Relaxed surfaces of BaO2 (I4/mmm)

Miller indices refer to the conventional cell with roughly a = 3.8 Å, c = 6.8 Å. A slab's termination, or an adsorbate's site, needn't be the most stable one. Unless it was free, the lattice is the bulk crystal's, which may come from another functional.

A (001) slab with H2O added as an adsorbate (Ba12H2O25), relaxed in r2SCAN with the first 12 atoms held:
39
Lattice="7.6205 0 0 0 7.6205 0 0 0 24.1381" pbc="T T F"
O 3.806 0 6.65
O 7.617 0 6.651
O 3.803 3.811 6.651
O 7.614 3.812 6.65
Ba 1.899 1.905 7.418
Ba 5.71 1.905 7.421
Ba 1.899 5.715 7.424
Ba 5.709 5.716 7.422
O 3.802 0.001 8.141
O 7.614 -0.001 8.141
O 3.807 3.809 8.141
O 7.615 3.809 8.141
O 1.895 1.902 10.081
O 5.711 1.903 10.08
O 1.9 5.713 10.073
O 5.711 5.717 10.083
Ba 3.81 0.003 10.821
Ba 3.807 3.808 10.811
Ba 7.608 3.803 10.823
Ba 7.613 7.617 10.818
O 1.889 1.901 11.559
O 5.714 1.9 11.56
O 1.891 5.719 11.55
O 5.71 5.719 11.562
O 3.813 3.791 13.49
O 7.608 3.827 13.489
O 3.784 7.619 13.473
O 7.58 0.05 13.578
Ba 1.893 1.905 14.197
Ba 1.914 5.698 14.193
Ba 5.699 5.724 14.226
Ba 5.655 1.948 14.28
O 3.802 0 14.961
O 3.769 3.841 14.979
O 7.616 3.795 14.978
O 0.095 7.481 15.054
H 7.022 0.725 16.388
O 6.452 1.273 16.976
H 7.047 1.867 17.441

A (001) slab with H2O added as an adsorbate (Ba12H2O25), relaxed in r2SCAN with the first 12 atoms held:
39
Lattice="7.6205 0 0 0 7.6205 0 0 0 24.1381" pbc="T T F"
O 3.806 0 6.65
O 7.617 0 6.651
O 3.803 3.811 6.651
O 7.614 3.812 6.65
Ba 1.899 1.905 7.418
Ba 5.71 1.905 7.421
Ba 1.899 5.715 7.424
Ba 5.709 5.716 7.422
O 3.802 0.001 8.141
O 7.614 -0.001 8.141
O 3.807 3.809 8.141
O 7.615 3.809 8.141
O 1.896 1.903 10.079
O 5.71 1.905 10.077
O 1.896 5.716 10.075
O 5.714 5.717 10.083
Ba 3.809 0.001 10.818
Ba 7.612 0 10.82
Ba 3.806 3.81 10.812
Ba 7.611 3.805 10.822
O 1.896 1.9 11.556
O 5.712 1.902 11.557
O 1.89 5.719 11.552
O 5.717 5.717 11.561
O 3.811 3.804 13.484
O 7.616 3.82 13.493
O 3.794 7.612 13.469
O 7.581 0.051 13.572
Ba 1.902 1.906 14.197
Ba 1.914 5.701 14.2
Ba 5.705 5.722 14.224
Ba 5.657 1.945 14.264
O 0.002 3.791 14.983
O 3.775 3.843 14.973
O 0.092 7.507 15.049
O 3.806 7.614 14.958
H 7.026 0.788 16.402
O 6.44 1.342 16.965
H 7.01 2.012 17.35
